Relaxed structures: Pa-3 PtAs2(100) on P4/nmm NdOBr(001)

1 cell of PtAs2(100) on 2 of NdOBr(001), with [001] along [110]; the film is strained by −4.5% and −4.5% in the plane and +3.0% along its normal. The learned potential PET-MAD placed the film on the substrate, for up to three pairs of terminations. DFT then relaxed up to 6 Å on each side of the interface, with the rest of the substrate held and the rest of the film rigid, and the same atoms of each slab alone.

The interface (32 As, 12 Br, 12 Nd, 12 O and 16 Pt atoms), relaxed in r2SCAN+rVV10:
84
Lattice="4.0469 4.0469 0 -4.0469 4.0469 0 0 0 60.48" pbc="T T F"
Br -2.025 4.049 7.252
Br 2.022 4.049 7.252
Nd 0.001 2.024 8.88
Nd 0.001 6.071 8.88
O -2.019 2.025 10.116
O -4.043 4.048 10.117
O 0.004 4.048 10.117
O -2.019 6.071 10.116
Nd -2.022 4.049 11.358
Nd 2.025 4.049 11.358
Br 0 2.023 12.892
Br 0 6.07 12.892
Br -2.023 4.047 15.004
Br 2.023 4.047 15.004
Nd 0 2.023 16.518
Nd 0 6.07 16.518
O 0 0 17.698
O -2.023 2.023 17.698
O 2.023 2.023 17.698
O 0 4.047 17.698
Nd -2.023 4.047 18.878
Nd 2.023 4.047 18.878
Br 0 2.023 20.393
Br 0 6.07 20.393
Br -2.023 4.047 22.504
Br 2.023 4.047 22.504
Nd 0.003 2.021 24.039
Nd -0.002 6.072 24.039
O -2.023 2.023 25.239
O -4.046 4.046 25.208
O 0.001 4.046 25.239
O -2.023 6.069 25.208
Nd -2.015 4.04 26.408
Nd 2.018 4.054 26.408
Br 0.181 1.867 27.92
Br -0.155 6.25 27.92
As -1.529 3.706 29.834
As 1.686 4.538 29.834
Pt -0.43 1.668 30.734
Pt -0.352 5.637 30.734
As 1.646 2.754 31.375
As -3.313 3.666 31.375
As -1.287 1.645 32.954
As -0.374 4.78 32.954
Pt -2.387 3.685 33.692
Pt 1.664 3.679 33.693
As 0.557 1.662 34.457
As -0.358 6.625 34.457
As -1.461 3.699 36.009
As 1.674 4.604 36.01
Pt -0.349 1.666 36.77
Pt -0.351 5.715 36.771
As 1.673 2.781 37.528
As -3.282 3.682 37.529
As -1.261 1.659 39.095
As -0.352 4.801 39.096
Pt -2.374 3.69 39.858
Pt 1.671 3.691 39.856
As 0.559 1.676 40.616
As -0.351 6.625 40.614
As -1.461 3.699 42.184
As 1.674 4.604 42.184
Pt -0.349 1.666 42.944
Pt -0.351 5.715 42.945
As 1.673 2.781 43.702
As -3.282 3.682 43.704
As -1.261 1.659 45.269
As -0.352 4.801 45.27
Pt -2.374 3.69 46.032
Pt 1.671 3.691 46.031
As 0.559 1.676 46.79
As -0.351 6.625 46.788
As -1.459 3.686 48.356
As 1.667 4.608 48.355
Pt -0.358 1.657 49.117
Pt -0.364 5.707 49.117
As 1.649 2.777 49.863
As -3.292 3.669 49.862
As -1.24 1.647 51.51
As -0.372 4.832 51.511
Pt 1.675 3.623 52.1
Pt -2.444 3.702 52.097
As 0.568 1.67 53.082
As -0.348 6.639 53.082

The strained slab of Pa-3 PtAs2(100) alone (32 As and 16 Pt atoms), relaxed in r2SCAN+rVV10:
48
Lattice="4.0469 4.0469 0 -4.0469 4.0469 0 0 0 38.4" pbc="T T F"
As -1.426 3.742 7.52
As 1.723 4.639 7.521
Pt -0.392 1.702 8.536
Pt -0.316 5.674 8.536
As 1.675 2.836 9.106
As -3.23 3.694 9.106
As -1.285 1.638 10.748
As -0.38 4.781 10.748
Pt -2.391 3.682 11.492
Pt 1.663 3.674 11.492
As 0.555 1.659 12.254
As -0.359 6.621 12.254
As -1.464 3.695 13.809
As 1.672 4.6 13.81
Pt -0.351 1.662 14.57
Pt -0.353 5.711 14.571
As 1.67 2.777 15.328
As -3.284 3.678 15.329
As -1.263 1.655 16.895
As -0.355 4.797 16.896
Pt -2.377 3.685 17.658
Pt 1.668 3.687 17.657
As 0.557 1.672 18.416
As -0.353 6.62 18.414
As -1.464 3.695 19.984
As 1.672 4.6 19.985
Pt -0.351 1.662 20.744
Pt -0.353 5.711 20.745
As 1.67 2.777 21.502
As -3.284 3.678 21.504
As -1.263 1.655 23.069
As -0.355 4.797 23.07
Pt -2.377 3.685 23.832
Pt 1.668 3.687 23.831
As 0.557 1.672 24.59
As -0.353 6.62 24.588
As -1.461 3.682 26.155
As 1.664 4.604 26.155
Pt -0.36 1.653 26.916
Pt -0.366 5.703 26.917
As 1.647 2.773 27.663
As -3.294 3.665 27.662
As -1.242 1.643 29.31
As -0.375 4.828 29.311
Pt 1.673 3.619 29.9
Pt -2.446 3.698 29.898
As 0.566 1.666 30.882
As -0.35 6.635 30.882
